Relaxed surfaces of CuTa2 (P4/nmm)

Miller indices refer to the conventional cell with roughly a = 3.2 Å, c = 9.3 Å. A slab's termination, or an adsorbate's site, needn't be the most stable one. Unless it was free, the lattice is the bulk crystal's, which may come from another functional.

A (103) slab (10 Cu and 20 Ta atoms), relaxed in r2SCAN:
30
Lattice="3.2458 0 0 0 13.3231 0 0 0 24.0826" pbc="T T F"
Ta 0.811 2.017 7.619
Cu 0.811 10.652 7.582
Ta 2.434 13.028 7.611
Ta 2.434 4.334 7.67
Ta 0.811 6.542 7.814
Cu 2.434 8.653 7.793
Ta 2.434 10.589 9.625
Cu 0.811 8.375 9.733
Ta 0.811 12.955 9.81
Ta 2.434 1.928 9.898
Ta 0.811 4.224 9.948
Cu 2.434 6.351 9.967
Ta 2.434 8.199 11.881
Cu 0.811 6.012 11.979
Ta 0.811 10.513 11.956
Cu 2.434 4.029 12.104
Ta 2.434 12.851 12.127
Ta 0.811 1.842 12.201
Cu 0.811 3.69 14.116
Ta 2.434 5.817 14.135
Ta 0.811 8.113 14.185
Cu 2.434 1.666 14.35
Ta 2.434 10.409 14.273
Ta 0.811 12.775 14.458
Cu 0.811 1.388 16.289
Ta 2.434 3.499 16.269
Ta 0.811 5.707 16.412
Ta 2.434 8.024 16.464
Ta 0.811 10.336 16.472
Cu 2.434 12.712 16.5

A (110) slab (10 Cu and 20 Ta atoms), relaxed in r2SCAN:
30
Lattice="4.5902 0 0 0 9.0935 0 0 0 24.0804" pbc="T T F"
Cu 0 0.631 7.524
Ta 2.295 2.12 7.532
Ta 0 3.811 7.454
Ta 2.295 5.282 7.454
Ta 0 6.973 7.532
Cu 2.295 8.462 7.524
Ta 0 2.068 9.7
Ta 2.295 7.025 9.7
Cu 2.295 0.633 9.794
Ta 2.295 3.717 9.751
Ta 0 5.377 9.751
Cu 0 8.46 9.794
Cu 0 0.641 12.04
Ta 2.295 2.06 12.04
Ta 0 3.712 12.04
Ta 2.295 5.382 12.04
Ta 0 7.034 12.04
Cu 2.295 8.453 12.04
Cu 2.295 0.633 14.286
Ta 2.295 3.717 14.329
Ta 0 5.377 14.329
Cu 0 8.46 14.286
Ta 0 2.068 14.381
Ta 2.295 7.025 14.381
Ta 2.295 2.12 16.549
Ta 0 6.973 16.549
Cu 0 0.631 16.556
Ta 0 3.811 16.626
Ta 2.295 5.282 16.626
Cu 2.295 8.462 16.556

A (001) slab (4 Cu and 8 Ta atoms), relaxed in r2SCAN:
12
Lattice="3.2458 0 0 0 3.2458 0 0 0 31.854" pbc="T T F"
Cu 2.434 2.434 7.519
Ta 0.811 0.811 8.887
Ta 2.434 2.434 10.554
Ta 0.811 0.811 12.209
Ta 2.434 2.434 13.875
Cu 0.811 0.811 15.308
Cu 2.434 2.434 16.546
Ta 0.811 0.811 17.979
Ta 2.434 2.434 19.645
Ta 0.811 0.811 21.3
Ta 2.434 2.434 22.967
Cu 0.811 0.811 24.335

A (212) slab (16 Cu and 32 Ta atoms), relaxed in r2SCAN:
48
Lattice="7.2578 0 0 1.4516 9.5456 0 0 0 25.772" pbc="T T F"
Ta 0.996 6.252 7.647
Ta 3.164 8.003 7.848
Cu 3.992 0.173 8.067
Cu 6.2 1.566 8.352
Ta 0.966 3.263 8.625
Ta 3.18 5.029 8.569
Ta 5.421 6.676 8.803
Ta 7.64 8.511 8.983
Cu 1.109 0.661 9.285
Cu 3.257 2.083 9.497
Ta 5.45 3.672 9.724
Ta 7.611 5.42 10.102
Ta 2.532 7.198 10.255
Ta 4.702 8.977 10.344
Cu 5.389 1.066 10.646
Cu 7.579 2.469 11.054
Ta 2.566 4.015 11.168
Ta 4.714 5.838 11.381
Ta 6.866 7.665 11.593
Ta 1.785 9.46 11.828
Cu 2.535 1.482 12.049
Cu 4.744 2.912 12.271
Ta 6.878 4.493 12.637
Ta 1.816 6.3 12.797
Ta 3.99 8.101 12.975
Ta 4.734 0.363 13.135
Cu 6.868 1.944 13.501
Cu 1.82 3.374 13.723
Ta 4.021 4.941 13.944
Ta 6.198 6.737 14.179
Ta 8.35 8.563 14.391
Ta 1.788 0.841 14.604
Cu 4.034 2.387 14.718
Cu 6.223 3.79 15.126
Ta 1.105 5.424 15.428
Ta 3.274 7.204 15.517
Ta 5.453 8.982 15.67
Ta 6.163 1.184 16.048
Cu 1.098 2.773 16.275
Cu 3.246 4.195 16.487
Ta 5.424 5.891 16.789
Ta 7.643 7.726 16.969
Ta 3.389 1.593 17.147
Ta 2.626 9.372 17.203
Cu 5.412 3.29 17.42
Cu 7.62 4.683 17.705
Ta 2.642 6.399 17.924
Ta 4.81 8.15 18.125

A (111) slab (10 Cu and 20 Ta atoms), relaxed in r2SCAN:
30
Lattice="4.5902 0 0 2.2951 9.3786 0 0 0 25.7249" pbc="T T F"
Cu 4.59 0.37 7.691
Ta 2.295 1.836 7.999
Ta 4.59 3.448 8.251
Ta 2.295 4.852 8.61
Ta 4.59 6.477 9.055
Cu 2.295 7.872 9.347
Cu 4.59 9.101 9.631
Ta 4.59 1.161 10.009
Ta 2.295 2.775 10.467
Ta 4.59 4.391 10.855
Ta 2.295 5.997 11.194
Cu 4.59 7.367 11.601
Cu 2.295 8.587 11.932
Ta 2.295 0.575 12.25
Ta 4.59 2.19 12.673
Ta 2.295 3.819 13.052
Ta 4.59 5.434 13.475
Cu 2.295 6.801 13.793
Cu 4.59 8.02 14.124
Ta 4.59 0.012 14.531
Ta 2.295 1.617 14.87
Ta 4.59 3.234 15.258
Ta 2.295 4.848 15.716
Cu 4.59 6.286 16.094
Cu 2.295 7.515 16.377
Ta 4.59 8.91 16.67
Ta 4.59 1.156 17.115
Ta 2.295 2.561 17.474
Ta 4.59 4.173 17.726
Cu 2.295 5.639 18.034

A (322) slab (24 Cu and 48 Ta atoms), relaxed in r2SCAN:
72
Lattice="9.6554 0 0 3.2733 11.2357 0 0 0 25.3753" pbc="T T F"
Ta 6.594 10.003 7.671
Ta 2.343 1.392 7.795
Cu 1.458 4.072 7.888
Cu 10.509 6.581 8.112
Ta 5.275 0.489 8.232
Ta 9.54 9.061 8.326
Ta 4.429 3.119 8.353
Ta 3.397 5.811 8.56
Cu 2.488 8.394 8.721
Cu 11.469 10.923 8.866
Ta 7.373 2.267 9.034
Ta 6.307 4.934 8.989
Ta 5.478 7.592 9.19
Ta 4.408 10.224 9.269
Cu 9.923 1.564 9.471
Cu 9.278 4.096 9.583
Ta 8.462 6.672 9.738
Ta 2.226 3.329 10.146
Ta 7.525 9.294 10.073
Ta 3.248 0.682 10.157
Cu 11.026 5.88 10.417
Cu 10.424 8.409 10.71
Ta 9.67 11.02 10.751
Ta 5.356 2.43 10.869
Ta 4.327 5.071 10.969
Ta 3.338 7.688 11.096
Cu 12.171 10.257 11.366
Cu 8.257 1.598 11.477
Ta 7.451 4.187 11.511
Ta 6.427 6.796 11.717
Ta 5.384 9.419 11.895
Ta 1.108 0.847 11.992
Cu 9.988 3.443 12.089
Cu 9.31 5.973 12.282
Ta 8.532 8.513 12.543
Ta 3.232 2.574 12.721
Ta 7.514 11.173 12.654
Ta 2.215 5.234 12.832
Cu 11.091 7.774 13.093
Cu 10.414 10.304 13.286
Ta 6.365 1.664 13.384
Ta 5.362 4.328 13.481
Ta 4.319 6.95 13.658
Cu 8.872 0.913 13.898
Ta 3.295 9.56 13.865
Cu 8.231 3.49 14.009
Ta 7.408 6.059 14.279
Ta 6.419 8.676 14.406
Ta 2.117 0.081 14.506
Ta 1.076 2.727 14.625
Cu 9.977 5.338 14.665
Cu 9.375 7.866 14.959
Ta 4.226 1.829 15.218
Ta 8.521 10.417 15.229
Ta 3.222 4.453 15.302
Ta 2.285 7.075 15.638
Cu 11.124 9.651 15.793
Cu 7.205 0.947 15.904
Ta 6.338 3.523 16.106
Ta 5.269 6.155 16.185
Ta 0.1 0.244 16.341
Ta 4.439 8.813 16.387
Cu 8.933 2.823 16.509
Cu 8.259 5.352 16.655
Ta 7.35 7.935 16.815
Ta 10.862 4.685 17.049
Ta 6.317 10.628 17.022
Ta 2.198 2.022 17.143
Cu 9.893 7.166 17.264
Cu 9.288 9.674 17.487
Ta 5.13 1.119 17.58
Ta 4.153 3.743 17.704

A (205) slab (18 Cu and 36 Ta atoms), relaxed in r2SCAN:
54
Lattice="3.2458 0 0 0 24.375 0 0 0 25.6841" pbc="T T F"
Ta 0.811 2.23 7.668
Ta 2.434 24.369 7.773
Cu 0.811 22.025 7.998
Cu 2.434 20.071 8.347
Ta 2.434 15.763 8.538
Ta 0.811 17.975 8.519
Ta 0.811 13.452 8.659
Ta 2.434 11.138 8.825
Cu 0.811 8.756 8.978
Cu 2.434 6.767 9.361
Ta 0.811 4.658 9.516
Ta 2.434 2.427 9.855
Ta 0.811 0.131 9.986
Ta 2.434 22.132 10.04
Cu 0.811 19.95 10.301
Cu 2.434 17.96 10.687
Ta 0.811 15.839 10.815
Ta 2.434 13.543 10.932
Ta 2.434 8.856 11.021
Ta 0.811 11.234 11.02
Cu 0.811 6.682 11.32
Cu 2.434 4.698 11.744
Ta 0.811 2.586 12.187
Ta 2.434 0.267 12.328
Ta 0.811 22.3 12.358
Ta 2.434 19.972 12.454
Cu 0.811 17.795 12.706
Cu 2.434 15.828 12.978
Ta 0.811 13.65 13.23
Ta 2.434 11.323 13.326
Ta 0.811 8.981 13.357
Ta 2.434 6.662 13.497
Cu 0.811 4.55 13.94
Cu 2.434 2.566 14.364
Ta 0.811 0.392 14.664
Ta 2.434 22.389 14.664
Ta 0.811 20.08 14.752
Ta 2.434 17.783 14.869
Cu 0.811 15.662 14.997
Cu 2.434 13.673 15.383
Ta 0.811 11.491 15.644
Ta 2.434 9.116 15.698
Ta 0.811 6.821 15.829
Ta 2.434 4.59 16.168
Cu 0.811 2.48 16.323
Cu 2.434 0.492 16.706
Ta 0.811 22.484 16.859
Ta 2.434 20.171 17.025
Ta 0.811 17.86 17.146
Ta 2.434 15.648 17.165
Cu 0.811 13.552 17.337
Cu 2.434 11.598 17.686
Ta 0.811 9.254 17.911
Ta 2.434 7.018 18.016

A (104) slab (12 Cu and 24 Ta atoms), relaxed in r2SCAN:
36
Lattice="3.2458 0 0 0 15.8509 0 0 0 25.9935" pbc="T T F"
Cu 0.811 15.506 7.588
Ta 2.434 1.881 7.953
Ta 0.811 4.157 8.248
Ta 2.434 6.452 8.57
Ta 0.811 8.619 8.988
Cu 2.434 10.736 9.236
Cu 0.811 12.797 9.239
Ta 2.434 14.994 9.563
Ta 0.811 1.521 10.116
Ta 2.434 3.781 10.498
Ta 0.811 6.044 10.822
Cu 2.434 8.146 11.095
Cu 0.811 10.185 11.117
Ta 2.434 12.394 11.317
Ta 0.811 14.683 11.852
Ta 2.434 1.106 12.377
Ta 0.811 3.38 12.768
Cu 2.434 5.557 12.935
Cu 0.811 7.535 13.058
Ta 2.434 9.712 13.226
Ta 0.811 11.986 13.616
Ta 2.434 14.26 14.142
Ta 0.811 0.698 14.676
Cu 2.434 2.907 14.876
Cu 0.811 4.946 14.899
Ta 2.434 7.048 15.172
Ta 0.811 9.311 15.495
Ta 2.434 11.571 15.877
Ta 0.811 13.949 16.43
Cu 2.434 0.295 16.754
Cu 0.811 2.356 16.757
Ta 2.434 4.473 17.005
Ta 0.811 6.64 17.424
Ta 2.434 8.935 17.745
Ta 0.811 11.212 18.04
Cu 2.434 13.437 18.405

A (221) slab (18 Cu and 36 Ta atoms), relaxed in r2SCAN:
54
Lattice="4.5902 0 0 2.2951 18.3311 0 0 0 24.9923" pbc="T T F"
Cu 4.59 0.569 7.664
Ta 2.295 2.078 7.808
Ta 4.59 3.72 7.881
Ta 2.295 5.155 8.076
Ta 4.59 6.818 8.368
Cu 2.295 8.265 8.544
Cu 4.59 9.517 8.696
Ta 2.295 10.964 8.861
Ta 4.59 12.629 8.996
Ta 2.295 14.089 9.165
Ta 4.59 15.765 9.387
Cu 2.295 17.21 9.522
Cu 2.295 0.131 9.641
Ta 4.59 1.627 9.864
Ta 2.295 3.295 10.146
Ta 4.59 4.948 10.363
Ta 2.295 6.582 10.529
Cu 4.59 7.98 10.805
Cu 2.295 9.245 10.976
Ta 4.59 10.646 11.041
Ta 2.295 12.27 11.271
Ta 4.59 13.915 11.447
Ta 2.295 15.552 11.567
Cu 4.59 16.962 11.799
Cu 2.295 18.226 11.978
Ta 2.295 1.299 12.138
Ta 4.59 2.957 12.392
Ta 2.295 4.628 12.601
Ta 4.59 6.286 12.854
Cu 2.295 7.69 13.014
Cu 4.59 8.954 13.193
Ta 2.295 10.364 13.425
Ta 4.59 12.001 13.545
Ta 2.295 13.647 13.722
Ta 4.59 15.27 13.951
Cu 2.295 16.671 14.016
Cu 4.59 17.937 14.187
Ta 4.59 1.003 14.463
Ta 2.295 2.637 14.629
Ta 4.59 4.29 14.846
Ta 2.295 5.959 15.128
Cu 4.59 7.454 15.351
Cu 2.295 8.707 15.47
Ta 4.59 10.151 15.605
Ta 2.295 11.827 15.827
Ta 4.59 13.288 15.997
Ta 2.295 14.952 16.131
Cu 4.59 16.399 16.296
Cu 2.295 17.651 16.448
Ta 2.295 0.767 16.625
Ta 4.59 2.43 16.916
Ta 2.295 3.865 17.111
Ta 4.59 5.507 17.184
Cu 2.295 7.016 17.328

A (310) slab (20 Cu and 40 Ta atoms), relaxed in r2SCAN:
60
Lattice="9.0935 0 0 0 10.264 0 0 0 24.1376" pbc="T T F"
Ta 5.388 4.587 7.581
Ta 3.705 9.719 7.581
Cu 8.515 4.714 7.742
Cu 0.579 9.847 7.742
Ta 2.098 4.622 7.763
Ta 6.996 9.754 7.763
Cu 8.452 1.677 8.32
Cu 0.641 6.809 8.32
Ta 5.287 1.528 8.405
Ta 3.806 6.66 8.405
Ta 2.097 1.563 8.476
Ta 6.997 6.695 8.476
Ta 3.75 3.604 9.524
Ta 6.995 3.569 9.469
Ta 2.099 8.701 9.469
Ta 5.344 8.736 9.524
Cu 0.589 3.526 9.61
Cu 8.504 8.658 9.61
Ta 7.037 0.562 10.444
Ta 2.056 5.694 10.444
Ta 3.704 0.523 10.51
Cu 0.644 0.561 10.504
Ta 5.389 5.655 10.51
Cu 8.45 5.693 10.504
Ta 5.365 2.549 11.563
Cu 8.453 2.537 11.632
Ta 2.067 2.58 11.588
Cu 0.641 7.669 11.632
Ta 3.728 7.681 11.563
Ta 7.026 7.712 11.588
Cu 0.641 4.648 12.506
Ta 7.026 4.605 12.549
Ta 2.067 9.737 12.549
Cu 8.453 9.78 12.506
Ta 3.728 4.636 12.574
Ta 5.365 9.768 12.574
Cu 0.644 1.492 13.633
Ta 3.704 1.53 13.628
Cu 8.45 6.624 13.633
Ta 5.389 6.662 13.628
Ta 7.037 1.491 13.694
Ta 2.056 6.623 13.694
Cu 8.504 3.659 14.527
Cu 0.589 8.791 14.527
Ta 5.344 3.581 14.614
Ta 3.75 8.713 14.614
Ta 2.099 3.616 14.669
Ta 6.995 8.748 14.669
Ta 2.097 0.49 15.661
Ta 5.287 0.525 15.732
Ta 6.997 5.622 15.661
Ta 3.806 5.657 15.732
Cu 8.452 0.375 15.817
Cu 0.641 5.507 15.817
Cu 0.579 2.47 16.396
Ta 6.996 2.563 16.375
Cu 8.515 7.602 16.396
Ta 2.098 7.695 16.375
Ta 3.705 2.597 16.556
Ta 5.388 7.729 16.556

A (115) slab (16 Cu and 32 Ta atoms), relaxed in r2SCAN:
48
Lattice="4.5902 0 0 2.2951 14.6417 0 0 0 26.1692" pbc="T T F"
Ta 4.59 1.391 7.704
Ta 2.295 13.21 7.798
Cu 2.295 10.347 8.053
Cu 2.295 7.835 8.568
Ta 2.295 2.474 8.809
Ta 2.295 5.159 8.835
Ta 4.59 14.365 8.878
Ta 4.59 11.505 9.019
Cu 4.59 8.83 9.206
Cu 4.59 6.33 9.479
Ta 4.59 3.55 9.859
Ta 4.59 0.661 10.237
Ta 2.295 12.492 10.336
Ta 2.295 9.597 10.443
Cu 2.295 6.84 10.787
Cu 2.295 4.304 11.258
Ta 2.295 1.687 11.505
Ta 4.59 13.509 11.631
Ta 4.59 10.663 11.71
Ta 4.59 7.837 11.817
Cu 4.59 5.163 12.058
Cu 4.59 2.644 12.494
Ta 2.295 14.56 12.889
Ta 2.295 11.694 13.022
Ta 2.295 8.847 13.147
Ta 2.295 5.981 13.28
Cu 2.295 3.255 13.676
Cu 2.295 0.735 14.112
Ta 4.59 12.703 14.352
Ta 4.59 7.032 14.538
Ta 4.59 9.878 14.459
Ta 4.59 4.212 14.664
Cu 4.59 1.594 14.911
Cu 2.295 13.701 15.382
Ta 2.295 10.943 15.726
Ta 2.295 8.048 15.834
Ta 2.295 5.238 15.933
Ta 2.295 2.349 16.31
Cu 4.59 14.211 16.69
Cu 4.59 11.711 16.963
Ta 4.59 9.036 17.15
Ta 4.59 0.739 17.334
Ta 4.59 6.176 17.291
Ta 4.59 3.425 17.36
Cu 2.295 12.705 17.601
Cu 2.295 10.194 18.116
Ta 2.295 7.331 18.372
Ta 2.295 4.508 18.465

A (205) slab (18 Cu and 36 Ta atoms), relaxed in r2SCAN:
54
Lattice="3.2458 0 0 0 24.375 0 0 0 25.4079" pbc="T T F"
Cu 2.434 4.514 7.726
Ta 2.434 0.27 7.861
Ta 0.811 2.467 7.889
Ta 0.811 22.366 8.004
Ta 2.434 20.061 8.188
Cu 0.811 17.695 8.339
Cu 2.434 15.724 8.721
Ta 0.811 13.618 8.918
Ta 2.434 11.411 8.96
Ta 0.811 9.106 9.117
Ta 2.434 6.8 9.252
Cu 0.811 4.57 9.568
Cu 2.434 2.531 10.019
Ta 0.811 0.401 10.159
Ta 2.434 22.485 10.285
Ta 2.434 17.819 10.38
Ta 0.811 20.194 10.386
Cu 0.811 15.616 10.672
Cu 2.434 13.618 11.077
Ta 0.811 11.489 11.232
Ta 2.434 9.188 11.395
Ta 0.811 6.881 11.526
Ta 2.434 4.557 11.727
Cu 0.811 2.378 12.02
Cu 2.434 0.411 12.312
Ta 0.811 22.611 12.585
Ta 0.811 17.951 12.71
Ta 2.434 20.295 12.698
Ta 2.434 15.636 12.823
Cu 0.811 13.46 13.096
Cu 2.434 11.494 13.388
Ta 0.811 9.314 13.681
Ta 2.434 6.99 13.881
Ta 0.811 4.683 14.013
Ta 2.434 2.383 14.176
Cu 0.811 0.253 14.331
Cu 2.434 22.631 14.736
Ta 2.434 18.052 15.022
Ta 0.811 20.428 15.028
Ta 0.811 15.761 15.123
Ta 2.434 13.471 15.249
Cu 0.811 11.34 15.388
Cu 2.434 9.302 15.84
Ta 0.811 7.072 16.155
Ta 2.434 4.766 16.291
Ta 0.811 2.461 16.448
Ta 2.434 0.254 16.49
Cu 0.811 22.523 16.687
Cu 2.434 20.551 17.069
Ta 0.811 18.185 17.22
Ta 2.434 15.881 17.403
Ta 2.434 11.404 17.519
Ta 0.811 13.602 17.547
Cu 0.811 9.358 17.682
